Relaxed crystal structures

Th3Al2 (P4/mbm), relaxed in r2SCAN:
{"group": "P4/mbm", "cell": {"a": 8.098, "c": 4.289}, "sites": [["Th", "2a", 0, 0, 0], ["Th", "4h", 0.177, 0.677, 0.5], ["Al", "4g", 0.3835, 0.8835, 0]]}

ThAl (Pnma), relaxed in r2SCAN:
{"group": "Pnma", "cell": {"a": 8.373, "b": 4.213, "c": 6.132}, "sites": [["Th", "4c", 0.1781, 0.25, 0.1168], ["Al", "4c", 0.0341, 0.25, 0.6231]]}

Th4ZnAl3 (Pm), relaxed in r2SCAN:
{"group": "Pm", "cell": {"a": 8.272, "b": 4.174, "c": 6.107, "beta": 89.88}, "sites": [["Th", "1a", 0.178, 0, 0.117], ["Th", "1b", 0.322, 0.5, 0.6243], ["Th", "1b", 0.8333, 0.5, 0.8875], ["Th", "1a", 0.6796, 0, 0.3923], ["Zn", "1a", 0.0363, 0, 0.6214], ["Al", "1b", 0.4682, 0.5, 0.1293], ["Al", "1b", 0.9691, 0.5, 0.3836], ["Al", "1a", 0.5403, 0, 0.8842]]}

Th3PaAl4 (Pm), relaxed in r2SCAN:
{"group": "Pm", "cell": {"a": 8.229, "b": 4.162, "c": 6.091, "beta": 88.77}, "sites": [["Pa", "1a", 0.178, 0, 0.117], ["Th", "1b", 0.3238, 0.5, 0.6334], ["Th", "1b", 0.8316, 0.5, 0.8967], ["Th", "1a", 0.6788, 0, 0.3896], ["Al", "1a", 0.0402, 0, 0.6239], ["Al", "1b", 0.4572, 0.5, 0.1376], ["Al", "1b", 0.9747, 0.5, 0.3779], ["Al", "1a", 0.5372, 0, 0.8899]]}

Th7Al13 (P-6), relaxed in r2SCAN:
{"group": "P-6", "cell": {"a": 11.559, "c": 4.203}, "sites": [["Th", "1e", "2/3", "1/3", 0], ["Th", "3j", 0.5247, 0.9056, 0], ["Th", "3j", 0.8051, 0.7559, 0], ["Al", "1d", "1/3", "2/3", 0.5], ["Al", "3k", 0.1752, 0.2195, 0.5], ["Al", "3k", 0.144, 0.4257, 0.5], ["Al", "3k", 0.8611, 0.5762, 0.5], ["Al", "3k", 0.4768, 0.0955, 0.5]]}

ThAuAl (F-43m), relaxed in r2SCAN:
{"group": "F-43m", "cell": {"a": 6.768}, "sites": [["Th", "4a", 0, 0, 0], ["Al", "4b", 0.5, 0.5, 0.5], ["Au", "4c", 0.25, 0.25, 0.25]]}

Th2Au2InAl (P-4m2), relaxed in r2SCAN:
{"group": "P-4m2", "cell": {"a": 4.831, "c": 6.831}, "sites": [["Al", "1a", 0, 0, 0], ["In", "1c", 0.5, 0.5, 0.5], ["Th", "1d", 0, 0, 0.5], ["Th", "1b", 0.5, 0.5, 0], ["Au", "2g", 0, 0.5, 0.2399]]}
